Relaxed structures from a DFT study of As on Al's site in YAl3N4 (Cm)

They can include metastable forms and reference structures, such as a clean host or a free molecule. Learned potentials proposed many of the starting structures, and made any amorphous part.

A periodic cell (Al53AsN72Y18, charge -4), relaxed in r2SCAN:
144
Lattice="-6.4205 -3.2708 -10.0826 -5.9223 -11.4476 0.0128 -11.8446 6.5415 0.0256" pbc="T T T"
Y -12.247 -4.893 -10.05
Y -12.212 -1.646 -9.997
Y -18.236 3.252 -9.994
N -12.221 -13.03 -8.765
N -12.254 -9.764 -8.812
N -12.259 -6.593 -8.758
N -9.613 -5.1 -8.775
N -9.644 -1.449 -8.806
N -15.408 -0.073 -8.801
N -18.155 -8.176 -8.718
N -21.369 -4.877 -8.705
N -18.147 -4.915 -8.699
N -18.144 -1.66 -8.698
N -12.264 0.048 -8.701
N -18.107 1.589 -8.666
N -15.512 -9.787 -8.595
N -21.39 -8.196 -8.622
N -9.525 -8.224 -8.602
N -15.492 -6.531 -8.579
N -15.457 -3.267 -8.578
N -12.081 -3.284 -8.642
Al -10.553 -9.797 -8.04
Al -16.449 -8.17 -7.969
Al -10.542 -6.604 -8.042
Al -22.324 -6.474 -8.046
Al -16.439 -4.914 -7.962
Al -10.548 0.056 -7.988
Al -16.364 1.462 -8.021
Al -10.237 -3.277 -7.893
Al -16.441 -1.632 -7.928
Al -7.883 -4.984 -7.787
Al -7.893 -1.563 -7.811
Al -13.715 -9.771 -7.663
Al -19.636 -8.19 -7.593
Al -13.713 -6.523 -7.633
Al -19.664 -4.947 -7.618
Al -13.631 -3.261 -7.616
Al -19.637 -1.695 -7.6
Al -13.753 0.011 -7.604
N -8.358 -3.269 -7.303
N -13.629 -11.42 -6.695
N -7.671 -6.571 -6.666
N -13.624 -8.145 -6.641
N -19.511 -6.572 -6.613
N -13.531 -4.893 -6.634
N -19.562 -3.347 -6.601
N -13.55 -1.64 -6.619
N -13.601 1.649 -6.586
N -16.478 0.636 -6.4
N -10.831 -12.597 -6.332
N -11.152 -9.689 -6.186
N -11.08 -6.507 -6.159
N -17.002 -8.206 -6.107
N -16.999 -5.002 -6.101
N -17.073 -1.922 -6.097
N -11.054 0.008 -6.108
N -10.939 -3.241 -6.005
Al -11.991 -11.352 -5.665
Al -17.878 -0.217 -5.67
Al -11.996 -8.104 -5.636
Al -17.896 -6.591 -5.59
Al -11.889 -4.833 -5.608
Al -17.942 -3.428 -5.561
Al -11.904 -1.657 -5.581
Al -11.978 1.618 -5.587
As -5.78 -2.703 -5.15
Y -9.254 -9.864 -5.068
Y -9.162 -6.526 -5.061
Y -15.052 -4.82 -5.058
Y -8.693 -3.258 -5.115
Y -15.145 -1.474 -5.104
Y -15.252 1.752 -5.053
Y -15.083 -8.155 -5.005
Y -3.236 -1.677 -4.96
Y -9.115 -0.034 -5.018
N -8.941 -11.431 -3.665
N -8.992 -8.191 -3.748
N -14.889 -6.465 -3.717
N -8.972 -4.89 -3.713
N -14.896 -3.164 -3.729
N -8.923 -1.671 -3.662
N -14.861 0.102 -3.689
N -8.932 1.635 -3.706
N -12.24 -8.124 -3.597
N -6.301 -6.579 -3.551
N -12.223 -4.865 -3.568
N -6.283 0.082 -3.561
N -12.147 1.629 -3.553
N -18.118 -6.55 -3.54
N -18.152 -3.308 -3.525
N -12.195 -1.601 -3.542
N -14.807 3.256 -3.53
Al -7.288 -8.195 -2.988
Al -13.182 -6.485 -2.974
Al -13.198 -3.216 -2.975
Al -13.171 0.037 -2.957
Al -19.1 -4.917 -2.892
Al -7.215 -1.682 -2.864
Al -7.228 1.649 -2.948
Al -13.128 3.241 -2.898
Al -7.348 -4.972 -2.818
N -6.377 -3.405 -2.711
Al -10.475 -8.165 -2.616
Al -16.36 -6.512 -2.584
Al -10.443 -4.866 -2.595
Al -16.363 -3.249 -2.593
Al -10.418 -1.639 -2.59
Al -16.322 0.029 -2.559
Al -4.532 0.006 -2.602
Al -10.417 1.631 -2.599
Al -4.504 -3.263 -2.511
N -10.275 3.281 -1.655
N -10.339 -9.788 -1.64
N -10.38 -6.549 -1.619
N -16.266 -4.883 -1.58
N -10.33 -3.249 -1.572
N -16.218 -1.624 -1.612
N -4.345 -1.578 -1.588
N -10.278 0.023 -1.591
N -4.287 -4.955 -1.531
N -7.847 -8.16 -1.128
N -13.758 -6.513 -1.12
N -13.755 -3.269 -1.098
N -13.678 -0.016 -1.074
N -1.876 0.012 -1.06
N -7.735 1.636 -1.084
N -7.998 -4.981 -0.984
N -7.835 -1.585 -0.966
N -13.646 3.246 -1.006
Al -8.73 -9.781 -0.617
Al -14.649 -4.898 -0.573
Al -2.763 -1.668 -0.587
Al -14.62 -1.616 -0.585
Al -8.655 3.248 -0.632
Al -8.796 -6.582 -0.527
Al -8.724 -3.249 -0.535
Al -8.68 0.033 -0.528
Al -14.572 1.612 -0.507
Y -5.905 -8.148 -0.065
Y -5.968 -4.854 -0.141
Y -11.867 -6.538 0.005
Y -11.846 -3.268 0.016
Y -11.775 -0.014 0.019
Y -11.713 3.248 0.025

A periodic cell (Al26AsN36Y9), relaxed in r2SCAN:
72
Lattice="0 -9.8123 0 9.1326 0 5.0285 -8.6343 -4.9061 5.0669" pbc="T T T"
Y -0.048 -9.812 0.09
N 0.131 -4.906 1.327
N 0.148 -8.153 1.415
N 0.144 -1.661 1.414
Al 1.872 -8.188 2.104
Al 1.833 -4.904 2.074
Al 1.868 -1.62 2.101
Al -1.497 -8.11 2.291
Al -1.499 -1.702 2.29
Al -1.342 -4.906 2.451
N -1.977 -9.811 2.793
N 4.703 -8.164 3.355
N -1.226 -6.57 3.429
N 4.736 -4.906 3.42
N -1.229 -3.243 3.427
N 4.701 -1.647 3.355
N 1.235 -4.903 3.942
N 1.355 -11.397 4.043
N 1.368 -8.218 4.044
N -4.64 -6.525 3.961
N -4.642 -3.289 3.96
N -4.636 -9.812 4.069
Al 6.312 -8.14 4.381
Al 6.339 -4.906 4.449
Al 6.31 -1.672 4.381
Al -5.492 -11.452 4.517
Al -5.493 -8.175 4.516
Al 0.375 -6.546 4.491
Al -5.55 -4.907 4.486
Al 0.37 -3.264 4.491
As 0.422 -9.806 4.653
Y -2.573 -9.814 4.915
Y -2.72 -13.075 5.048
Y -2.717 -6.549 5.049
Y 3.182 -4.912 4.981
Y -8.607 -11.462 5.064
Y 3.365 -11.436 5.13
Y -8.606 -8.162 5.063
Y 3.374 -8.195 5.136
N 5.91 -7.999 6.297
N 5.91 -1.818 6.297
N -2.521 -11.406 6.355
N -2.52 -8.22 6.356
N 3.298 -6.486 6.386
N -2.556 -4.907 6.381
N 3.295 -3.332 6.383
N 3.512 -9.819 6.484
N 0.099 -6.544 6.51
N -5.833 -4.906 6.523
N 6.026 -4.907 6.497
N 0.097 -3.269 6.511
N -5.826 -11.453 6.56
N -5.827 -8.169 6.56
N 0.28 -9.814 6.677
Al -0.838 -11.455 7.15
Al 5.016 -6.481 7.096
Al -0.865 -4.907 7.145
Al 5.013 -3.332 7.095
Al 5.308 -9.818 7.17
Al -0.839 -8.168 7.151
Al -4.024 -11.421 7.469
Al -4.024 -8.203 7.469
Al 1.858 -6.526 7.518
Al -4.052 -4.905 7.478
Al 1.856 -3.289 7.519
Al 2.049 -9.816 7.603
N 2.043 -11.478 8.518
N 2.043 -8.152 8.516
N 1.937 -4.908 8.538
N -1.392 -11.434 8.979
N -1.392 -8.189 8.979
N -1.435 -4.906 9.002

A periodic cell (Al26AsN36Y9, charge -4), relaxed in r2SCAN:
72
Lattice="0 -9.8123 0 9.1326 0 5.0285 -8.6343 -4.9061 5.0669" pbc="T T T"
Y -0.019 -9.82 0.046
N 0.11 -4.916 1.234
N 0.153 -8.09 1.268
N 0.15 -1.744 1.251
Al 1.891 -8.07 2.004
Al 1.818 -4.91 2.001
Al 1.886 -1.745 1.996
Al -1.426 -8.117 2.264
Al -1.425 -1.714 2.26
Al -1.345 -4.912 2.403
N -1.791 -9.822 2.822
N 4.647 -8.206 3.411
N -1.269 -6.567 3.386
N 4.643 -4.916 3.447
N -1.274 -3.258 3.386
N 4.641 -1.629 3.414
N 1.62 -7.68 3.728
N 1.579 -2.073 3.725
N 1.102 -4.893 3.858
N 7.148 -9.823 4.014
N 7.069 -6.591 4.019
N -4.57 -6.519 3.957
N -4.568 -3.309 3.955
N 7.058 -3.239 4.018
N -4.458 -9.822 4.074
Al 0.387 -6.555 4.323
Al 0.383 -3.24 4.323
Al -5.388 -11.427 4.491
Al -5.387 -8.216 4.495
Al 6.216 -8.182 4.485
Al -5.492 -4.913 4.49
Al 6.238 -4.917 4.5
Al 6.211 -1.649 4.489
Y 3.018 -4.928 4.922
Y -2.349 -9.826 4.963
Y -2.673 -13.075 5.078
Y 3.139 -11.405 5.119
Y 3.147 -8.241 5.115
Y -2.672 -6.57 5.074
As 0.483 -9.872 5.534
N 3.309 -3.353 6.349
N -5.767 -11.405 6.413
N -2.588 -11.418 6.418
N -5.765 -8.228 6.422
N -2.584 -8.227 6.412
N 5.955 -8.036 6.39
N 3.312 -6.491 6.358
N -2.578 -4.92 6.415
N 5.953 -1.795 6.393
N 3.617 -9.823 6.547
N -5.83 -4.91 6.459
N 6.007 -4.917 6.504
N 0.067 -13.111 6.673
N 0.071 -6.542 6.661
Al 5.02 -6.512 7.081
Al 5.018 -3.321 7.079
Al 5.366 -9.822 7.223
Al -0.893 -4.92 7.227
Al -0.929 -11.457 7.261
Al -0.935 -8.183 7.265
Al -4.094 -11.446 7.503
Al -4.089 -8.199 7.503
Al 1.897 -6.536 7.529
Al -4.104 -4.918 7.504
Al 1.894 -3.301 7.523
N 0.059 -9.811 7.571
Al 2.082 -9.826 7.605
N 2.17 -11.51 8.51
N 2.172 -8.14 8.513
N 2.011 -4.917 8.539
Y 0.489 -11.42 9.909
Y 0.481 -8.228 9.901

A periodic cell (Al53AsN72Y18, charge -3, atomic moments summing to 0.6 μB), relaxed in r2SCAN:
144
Lattice="-6.4205 -3.2708 -10.0826 -5.9223 -11.4476 0.0128 -11.8446 6.5415 0.0256" pbc="T T T"
Y -12.227 -4.888 -10.002
Y -6.397 -3.284 -10.013
Y -12.21 -1.646 -9.994
N -12.248 -9.794 -8.768
N -9.629 -5.1 -8.777
N -9.639 -1.445 -8.802
N -15.421 -0.079 -8.763
N -12.215 -13.037 -8.731
N -18.15 -8.173 -8.716
N -12.256 -6.595 -8.726
N -21.368 -4.881 -8.676
N -18.138 -4.917 -8.701
N -18.147 -1.668 -8.707
N -12.261 0.051 -8.71
N -18.121 1.586 -8.676
N -15.501 -9.775 -8.605
N -21.393 -8.188 -8.61
N -9.536 -8.227 -8.601
N -15.481 -6.533 -8.577
N -15.448 -3.276 -8.581
N -12.079 -3.269 -8.617
Al -10.54 -9.802 -8.015
Al -16.445 -8.165 -7.966
Al -10.537 -6.605 -8.02
Al -22.317 -6.471 -8.037
Al -16.43 -4.916 -7.962
Al -10.545 0.063 -7.995
Al -16.381 1.474 -8.007
Al -10.243 -3.274 -7.884
Al -16.44 -1.661 -7.949
Al -7.897 -4.992 -7.794
Al -7.903 -1.568 -7.801
Al -13.726 -9.776 -7.645
Al -19.632 -8.191 -7.598
Al -13.712 -6.524 -7.611
Al -19.644 -4.94 -7.614
Al -13.633 -3.258 -7.6
Al -19.637 -1.695 -7.605
Al -13.741 0.011 -7.606
N -8.367 -3.279 -7.298
N -13.632 -11.424 -6.675
N -7.685 -6.576 -6.67
N -13.618 -8.151 -6.623
N -19.5 -6.568 -6.612
N -13.532 -4.89 -6.62
N -19.55 -3.341 -6.601
N -13.556 -1.633 -6.609
N -13.593 1.648 -6.593
N -10.86 -12.605 -6.282
N -16.554 0.762 -6.345
N -11.132 -9.691 -6.16
N -16.994 -8.202 -6.104
N -11.078 -6.504 -6.14
N -16.991 -4.992 -6.101
N -17.061 -1.892 -6.113
N -11.064 0.012 -6.116
N -10.94 -3.235 -5.989
Al -17.887 -0.208 -5.665
Al -12.007 -11.313 -5.649
Al -11.987 -8.102 -5.62
Al -17.881 -6.585 -5.589
Al -11.891 -4.831 -5.592
Al -17.926 -3.41 -5.568
Al -11.911 -1.651 -5.576
Al -11.975 1.623 -5.59
As -5.732 -2.793 -5.474
Y -8.723 -3.243 -5.111
Y -15.145 -1.473 -5.088
Y -9.225 -9.848 -5.05
Y -15.08 -8.154 -4.991
Y -9.157 -6.518 -5.049
Y -15.05 -4.82 -5.041
Y -3.198 -1.67 -4.978
Y -9.139 -0.023 -5.016
Y -15.208 1.754 -5.042
N -8.941 -11.436 -3.665
N -8.981 -8.18 -3.735
N -14.887 -6.466 -3.701
N -8.953 -4.872 -3.714
N -14.899 -3.157 -3.72
N -8.92 -1.655 -3.661
N -14.866 0.102 -3.67
N -8.926 1.632 -3.695
N -12.235 -8.135 -3.584
N -6.298 -6.564 -3.561
N -12.222 -4.864 -3.555
N -6.276 0.027 -3.582
N -18.125 -6.547 -3.538
N -18.15 -3.298 -3.53
N -12.195 -1.596 -3.532
N -12.158 1.637 -3.548
N -14.836 3.288 -3.526
Al -7.277 -8.18 -2.981
Al -13.182 -6.489 -2.959
Al -13.2 -3.212 -2.966
Al -19.097 -4.911 -2.888
N -6.34 -3.326 -2.942
Al -13.176 0.038 -2.947
Al -7.222 1.635 -2.943
Al -13.145 3.249 -2.894
Al -7.306 -4.933 -2.849
Al -7.244 -1.654 -2.825
Al -10.467 -8.156 -2.61
Al -16.361 -6.512 -2.573
Al -10.433 -4.856 -2.599
Al -16.366 -3.245 -2.584
Al -10.418 -1.637 -2.586
Al -16.334 0.031 -2.555
Al -4.519 0.006 -2.59
Al -10.415 1.632 -2.589
Al -4.502 -3.267 -2.481
N -10.341 -9.785 -1.643
N -10.354 -6.53 -1.624
N -16.269 -4.881 -1.572
N -10.313 -3.247 -1.567
N -16.231 -1.618 -1.596
N -4.362 -1.579 -1.578
N -10.271 0.018 -1.585
N -10.273 3.279 -1.642
N -4.325 -4.941 -1.524
N -7.837 -8.15 -1.124
N -13.755 -6.516 -1.1
N -13.758 -3.263 -1.088
N -13.697 -0.009 -1.064
N -1.882 0.017 -1.058
N -7.732 1.627 -1.077
N -7.932 -4.947 -1.011
N -7.809 -1.594 -0.959
N -13.666 3.246 -1.009
Al -8.73 -9.771 -0.616
Al -14.649 -4.896 -0.565
Al -2.769 -1.663 -0.585
Al -14.627 -1.615 -0.574
Al -8.655 3.244 -0.611
Al -8.767 -6.556 -0.548
Al -8.712 -3.246 -0.521
Al -8.674 0.025 -0.52
Al -14.588 1.616 -0.503
Y -5.948 -4.886 -0.066
Y -5.909 -8.16 -0.043
Y -11.847 -6.531 -0.001
Y -11.84 -3.27 0.013
Y -11.784 -0.02 0.01
Y -11.727 3.243 0.02

A periodic cell (Al26AsN36Y9, charge -3, atomic moments summing to 0.6 μB), relaxed in r2SCAN:
72
Lattice="0 -9.8123 0 9.1326 0 5.0285 -8.6343 -4.9061 5.0669" pbc="T T T"
Y -0.15 -9.832 0.088
N 0.373 -1.699 1.234
N 0.151 -8.099 1.28
N 0.119 -4.889 1.295
Al 1.884 -8.102 1.99
Al 1.837 -4.891 2.032
Al 2.052 -1.708 2.017
Al -1.425 -8.149 2.286
Al -1.361 -4.879 2.423
N -1.706 -9.939 2.763
Al -0.523 -1.601 2.814
N 4.527 -1.616 3.315
N 4.642 -8.153 3.402
N -1.267 -6.55 3.394
N 4.703 -4.911 3.409
N -1.158 -3.293 3.483
N 1.246 -1.903 3.744
N 1.458 -7.844 3.784
N 7.084 -9.814 3.947
N 1.254 -4.929 3.922
N -4.645 -3.286 3.906
N 7.082 -6.585 4.024
N -4.609 -6.505 3.98
N 7.058 -3.202 3.979
N -4.461 -9.815 4.069
Al 0.361 -6.507 4.408
Al 6.122 -1.634 4.434
Al -5.432 -11.41 4.486
Al -5.425 -8.209 4.501
Al 6.215 -8.174 4.477
Al -5.551 -4.891 4.487
Al 6.266 -4.889 4.479
Al 0.426 -3.369 4.547
Y -2.357 -9.787 4.912
Y -2.732 -13.04 4.991
As 0.661 -9.267 4.989
Y 3.165 -4.943 4.974
Y 3.121 -11.343 5.13
Y -2.699 -6.541 5.079
Y 3.225 -8.223 5.158
N 5.57 -1.724 6.187
N -2.545 -11.403 6.35
N 3.177 -3.333 6.322
N -2.556 -8.21 6.374
N 5.94 -8.07 6.412
N 3.304 -6.495 6.42
N -2.59 -4.855 6.37
N -5.785 -11.41 6.471
N -5.731 -8.245 6.476
N -5.796 -4.859 6.476
N 5.975 -4.878 6.502
N 0.063 -13.066 6.595
N 3.475 -9.777 6.586
N 0.062 -6.5 6.592
Al 4.931 -3.247 7.023
Al 5.024 -6.511 7.122
Al 5.308 -9.906 7.162
Al -0.909 -8.187 7.237
Al -0.92 -4.883 7.187
Al -0.937 -11.444 7.282
N 0.046 -9.84 7.378
Al -4.045 -11.422 7.462
Al -4.043 -8.21 7.467
Al -4.093 -4.86 7.472
Al 1.942 -9.78 7.631
Al 1.857 -6.515 7.556
Al 1.84 -3.284 7.554
N 2.109 -11.483 8.535
N 2.09 -8.118 8.572
N 1.92 -4.894 8.575
Y 0.476 -11.396 9.975
Y 0.428 -8.176 9.997

A periodic cell (Al26AsN36Y9, charge +2), relaxed in HSE06:
72
Lattice="0 -9.8123 0 9.1326 0 5.0285 -8.6343 -4.9061 5.0669" pbc="T T T"
N 0.167 -8.182 1.308
N 0.154 -4.932 1.299
N 0.167 -1.681 1.308
Al 1.858 -8.229 2.032
Al 1.857 -1.632 2.034
Al 1.837 -4.93 2.089
Al -1.31 -8.131 2.393
Al -1.319 -4.933 2.416
Al -1.312 -1.737 2.39
N -1.202 -9.841 3.365
N -1.186 -6.557 3.433
N 4.701 -4.933 3.426
N -1.185 -3.308 3.433
N 4.681 -8.205 3.469
N 4.679 -1.661 3.468
N -4.729 -9.836 3.946
N 1.203 -11.363 3.968
N 1.208 -8.307 3.967
N -4.599 -6.532 3.974
N 1.306 -4.932 3.968
N -4.597 -3.327 3.973
As 0.289 -9.833 4.42
Al 6.329 -8.19 4.423
Al 6.325 -4.928 4.413
Al 6.328 -1.668 4.422
Al 0.368 -6.532 4.5
Al -5.514 -4.929 4.465
Al 0.371 -3.331 4.498
Al -5.469 -11.584 4.614
Al -5.47 -8.089 4.614
Y -2.731 -9.838 5.05
Y -2.689 -6.528 5.041
Y -2.689 -3.336 5.042
Y 3.182 -11.455 5.06
Y 3.182 -8.22 5.062
Y 3.249 -4.931 5.059
N -0.247 -9.835 6.15
N -2.665 -11.497 6.352
N 3.536 -9.839 6.354
N -2.667 -8.18 6.351
N 3.377 -6.588 6.378
N -2.56 -4.932 6.428
N 3.377 -3.274 6.378
N 6.1 -8.177 6.494
N 0.104 -6.58 6.497
N -5.815 -4.931 6.521
N 6.04 -4.931 6.477
N 0.106 -3.275 6.496
N 6.098 -1.683 6.492
N -5.827 -11.495 6.582
N -5.827 -8.177 6.581
Al 5.236 -9.836 7.04
Al -0.941 -11.496 7.057
Al -0.942 -8.173 7.053
Al 5.083 -6.56 7.12
Al 5.084 -3.301 7.12
Al -0.854 -4.927 7.151
Al -4.068 -11.485 7.538
Al -4.069 -8.193 7.537
Al 1.911 -6.578 7.505
Al -4.037 -4.933 7.535
Al 1.911 -3.288 7.505
Al 2.678 -9.839 7.933
N 2.111 -11.501 8.54
N 2.109 -8.177 8.54
N 2 -4.933 8.47
N -1.417 -11.458 8.933
N -1.419 -8.209 8.93
N -1.421 -4.928 9.008
Y 0.511 -11.461 10.03
Y 0.509 -8.215 10.029
Y 0.502 -4.931 10.08

A periodic cell (Al26AsN36Y9, charge +1, net moment 1 μB), relaxed in HSE06:
72
Lattice="0 -9.8123 0 9.1326 0 5.0285 -8.6343 -4.9061 5.0669" pbc="T T T"
N 0.156 -8.155 1.28
N 0.148 -4.908 1.325
N 0.156 -1.664 1.282
Al 1.878 -8.175 1.979
Al 1.88 -1.639 1.978
Al 1.853 -4.907 2.066
Al -1.353 -8.119 2.344
Al -1.353 -1.702 2.344
Al -1.335 -4.91 2.429
N -1.174 -9.816 3.259
N 4.684 -8.187 3.425
N -1.213 -6.557 3.424
N 4.704 -4.909 3.434
N -1.214 -3.264 3.425
N 4.686 -1.631 3.426
N 1.268 -11.39 3.862
N 1.268 -8.232 3.862
N -4.583 -9.812 3.982
N 7.16 -6.569 3.987
N -4.605 -6.531 3.96
N 1.283 -4.905 3.951
N -4.606 -3.279 3.96
N 7.161 -3.24 3.987
As 0.348 -9.812 4.321
Al -5.506 -4.906 4.448
Al -5.476 -11.458 4.5
Al -5.475 -8.165 4.5
Al 6.297 -8.191 4.46
Al 0.369 -6.525 4.468
Al 6.303 -4.905 4.476
Al 0.369 -3.287 4.469
Al 6.298 -1.619 4.461
Y 3.198 -11.439 5.032
Y -2.632 -9.81 5.01
Y 3.197 -8.188 5.033
Y 3.217 -4.909 5.038
Y -2.696 -6.545 5.053
Y -2.698 -3.272 5.055
N -2.563 -11.423 6.378
N 3.345 -9.815 6.379
N -2.564 -8.202 6.38
N 3.359 -6.558 6.358
N -2.558 -4.908 6.39
N 3.359 -3.259 6.358
N -5.798 -11.448 6.529
N -5.798 -8.179 6.528
N 6.009 -8.184 6.494
N 0.106 -6.562 6.503
N -5.812 -4.907 6.477
N 6.02 -4.906 6.504
N 0.106 -3.249 6.504
N 6.01 -1.63 6.495
N 0.087 -9.811 7.014
Al 5.052 -9.812 7.126
Al 5.059 -6.54 7.121
Al -0.857 -4.905 7.137
Al 5.058 -3.273 7.121
Al -0.903 -11.463 7.214
Al -0.903 -8.159 7.214
Al -4.035 -11.442 7.512
Al -4.035 -8.189 7.511
Al 1.903 -6.553 7.498
Al -4.043 -4.909 7.498
Al 1.903 -3.265 7.498
Al 1.946 -9.815 7.598
N 2.071 -11.475 8.516
N 2.072 -8.155 8.516
N 2.009 -4.909 8.456
N -1.432 -4.904 9.004
Y 0.504 -11.427 10.038
Y 0.505 -8.202 10.038
Y 0.508 -4.909 10.056

A periodic cell (Al26AsN36Y9), relaxed in HSE06:
72
Lattice="0 -9.8123 0 9.1326 0 5.0285 -8.6343 -4.9061 5.0669" pbc="T T T"
N 0.167 -8.104 1.238
N 0.169 -1.708 1.243
N 0.16 -4.906 1.302
Al 1.878 -8.15 1.971
Al 1.88 -1.661 1.973
Al 1.865 -4.905 2.051
Al -1.345 -8.109 2.303
Al -1.345 -1.708 2.305
Al -1.314 -4.909 2.425
N -1.178 -9.813 3.145
N 4.663 -8.198 3.439
N -1.203 -6.559 3.421
N -1.203 -3.258 3.422
N 4.667 -1.619 3.439
N 4.702 -4.907 3.46
N 1.276 -8.218 3.832
N 1.282 -1.592 3.834
N 1.28 -4.903 3.942
N -4.536 -9.81 4.013
N 7.086 -6.599 4.039
N -4.554 -6.519 3.985
N -4.553 -3.288 3.985
N 7.089 -3.208 4.04
As 0.311 -9.813 4.28
Al -5.424 -11.465 4.539
Al -5.424 -8.156 4.539
Al 6.272 -8.208 4.494
Al 0.383 -6.537 4.457
Al -5.475 -4.904 4.468
Al 6.291 -4.904 4.512
Al 0.384 -3.271 4.458
Al 6.273 -1.599 4.493
Y -2.562 -9.813 4.988
Y 3.206 -4.907 5.046
Y -2.65 -13.076 5.083
Y 3.181 -11.43 5.052
Y 3.176 -8.196 5.052
Y -2.649 -6.55 5.083
N -2.54 -11.399 6.397
N 3.336 -9.813 6.413
N -2.54 -8.227 6.397
N 3.376 -6.552 6.365
N -2.55 -4.906 6.419
N 3.376 -3.262 6.365
N -5.762 -11.441 6.546
N -5.762 -8.182 6.544
N 5.994 -8.183 6.508
N 0.119 -6.574 6.529
N -5.819 -4.905 6.472
N 6.028 -4.905 6.529
N 0.12 -3.235 6.53
N 5.993 -1.628 6.508
Al 5.073 -6.538 7.138
Al 5.073 -3.273 7.138
Al 5.053 -9.811 7.152
Al -0.844 -4.904 7.166
Al -0.898 -11.401 7.287
Al -0.898 -8.221 7.287
N 0.103 -9.811 7.434
Al -4.014 -11.437 7.536
Al -4.014 -8.192 7.534
Al 1.933 -6.553 7.521
Al -4.061 -4.909 7.504
Al 1.932 -3.263 7.521
Al 1.948 -9.814 7.675
N 2.038 -4.908 8.471
N 2.159 -11.507 8.552
N 2.159 -8.121 8.552
N -1.425 -14.715 9.035
Y 0.492 -11.388 9.956
Y 0.493 -8.234 9.958
Y 0.532 -4.906 10.074

A periodic cell (Al26AsN36Y9, charge -1, net moment 1 μB), relaxed in HSE06:
72
Lattice="0 -9.8123 0 9.1326 0 5.0285 -8.6343 -4.9061 5.0669" pbc="T T T"
Y -0.039 -9.814 0.053
N 0.144 -8.127 1.333
N 0.126 -4.907 1.298
N 0.143 -1.689 1.332
Al 1.874 -8.146 2.039
Al 1.834 -4.904 2.043
Al 1.872 -1.662 2.039
Al -1.47 -8.113 2.272
Al -1.471 -1.705 2.271
Al -1.349 -4.909 2.427
N -1.896 -9.815 2.812
N 4.665 -8.177 3.386
N -1.238 -6.566 3.413
N 4.708 -4.908 3.428
N -1.239 -3.252 3.413
N 4.664 -1.638 3.388
N 1.385 -8.102 3.902
N 1.228 -4.9 3.915
N 1.372 -1.694 3.902
N 7.167 -6.56 3.966
N -4.612 -6.516 3.961
N -4.613 -3.294 3.96
N 7.167 -3.249 3.965
N -4.537 -9.811 4.098
Al 6.271 -8.158 4.423
Al 0.378 -6.541 4.437
Al 0.375 -3.265 4.439
Al 6.271 -1.652 4.423
Al -5.447 -11.437 4.516
Al -5.447 -8.187 4.516
Al -5.534 -4.906 4.476
Al 6.303 -4.905 4.471
As 0.647 -9.803 4.633
Y -2.455 -9.813 4.943
Y 3.158 -4.91 4.979
Y -2.702 -13.076 5.051
Y 3.289 -11.4 5.133
Y 3.295 -8.229 5.138
Y -2.699 -6.552 5.051
N 5.91 -8.024 6.339
N 5.911 -1.791 6.338
N -2.541 -11.416 6.366
N -2.541 -8.211 6.367
N 3.3 -6.498 6.367
N -2.57 -4.907 6.386
N 3.298 -3.32 6.364
N -5.805 -11.437 6.526
N 3.513 -9.818 6.538
N -5.806 -8.184 6.527
N 0.094 -6.556 6.518
N -5.84 -4.905 6.496
N 6.011 -4.907 6.497
N 0.092 -3.256 6.519
N 0.143 -9.813 7.057
Al 5.014 -6.494 7.095
Al -0.871 -4.906 7.149
Al 5.013 -3.319 7.093
Al -0.879 -11.436 7.216
Al 5.32 -9.815 7.215
Al -0.879 -8.189 7.215
Al -4.034 -11.428 7.481
Al -4.034 -8.201 7.481
Al 1.875 -6.536 7.521
Al -4.07 -4.908 7.487
Al 1.874 -3.284 7.521
Al 1.991 -9.817 7.622
N 2.096 -11.494 8.536
N 2.097 -8.139 8.534
N 1.955 -4.91 8.523
N -1.449 -4.905 9.012
Y 0.507 -11.437 10.025
Y 0.508 -8.187 10.024

A periodic cell (Al26AsN36Y9, charge -2), relaxed in HSE06:
72
Lattice="0 -9.8123 0 9.1326 0 5.0285 -8.6343 -4.9061 5.0669" pbc="T T T"
Y -0.044 -9.811 0.042
N 0.136 -8.103 1.284
N 0.118 -4.908 1.279
N 0.136 -1.712 1.281
Al 1.86 -8.122 2.015
Al 1.83 -4.905 2.026
Al 1.857 -1.689 2.016
Al -1.457 -8.107 2.258
Al -1.457 -1.707 2.258
Al -1.36 -4.906 2.41
N -1.873 -9.813 2.799
N 4.641 -8.182 3.397
N -1.254 -6.556 3.402
N 4.692 -4.906 3.429
N -1.255 -3.257 3.403
N 4.639 -1.629 3.398
N 1.391 -8.022 3.837
N 1.38 -1.779 3.838
N 1.218 -4.903 3.896
N 7.169 -9.813 3.956
N 7.121 -6.577 3.993
N -4.602 -6.513 3.959
N -4.603 -3.298 3.958
N 7.119 -3.236 3.992
N -4.468 -9.812 4.139
Al 6.242 -8.168 4.446
Al 0.374 -6.541 4.398
Al 0.372 -3.269 4.4
Al 6.24 -1.646 4.447
Al -5.42 -11.423 4.513
Al -5.42 -8.202 4.514
Al -5.529 -4.906 4.476
Al 6.279 -4.906 4.48
As 0.824 -9.806 4.692
Y -2.341 -9.813 4.95
Y 3.138 -4.909 4.969
Y -2.701 -13.074 5.054
Y 3.235 -11.373 5.14
Y 3.24 -8.256 5.144
Y -2.698 -6.554 5.054
N -2.544 -11.415 6.373
N -2.546 -8.212 6.374
N 5.928 -8.017 6.355
N 3.297 -6.5 6.353
N -2.582 -4.908 6.39
N 3.296 -3.317 6.351
N 5.929 -1.797 6.355
N -5.797 -11.429 6.506
N -5.797 -8.194 6.507
N 0.083 -6.561 6.539
N -5.853 -4.906 6.481
N 5.995 -4.906 6.495
N 0.083 -3.254 6.538
N 3.582 -9.817 6.589
Al 5.01 -6.504 7.088
Al 5.009 -3.309 7.087
Al 5.345 -9.814 7.242
Al -0.882 -4.907 7.161
Al -0.899 -11.428 7.255
N 0.104 -9.814 7.269
Al -0.9 -8.2 7.254
Al -4.042 -11.427 7.483
Al -4.044 -8.197 7.484
Al 1.883 -6.535 7.518
Al -4.092 -4.906 7.486
Al 1.882 -3.28 7.518
Al 1.999 -9.813 7.612
N 2.127 -11.497 8.533
N 2.128 -8.13 8.534
N 1.962 -4.907 8.519
Y 0.495 -11.417 9.972
Y 0.493 -8.213 9.972
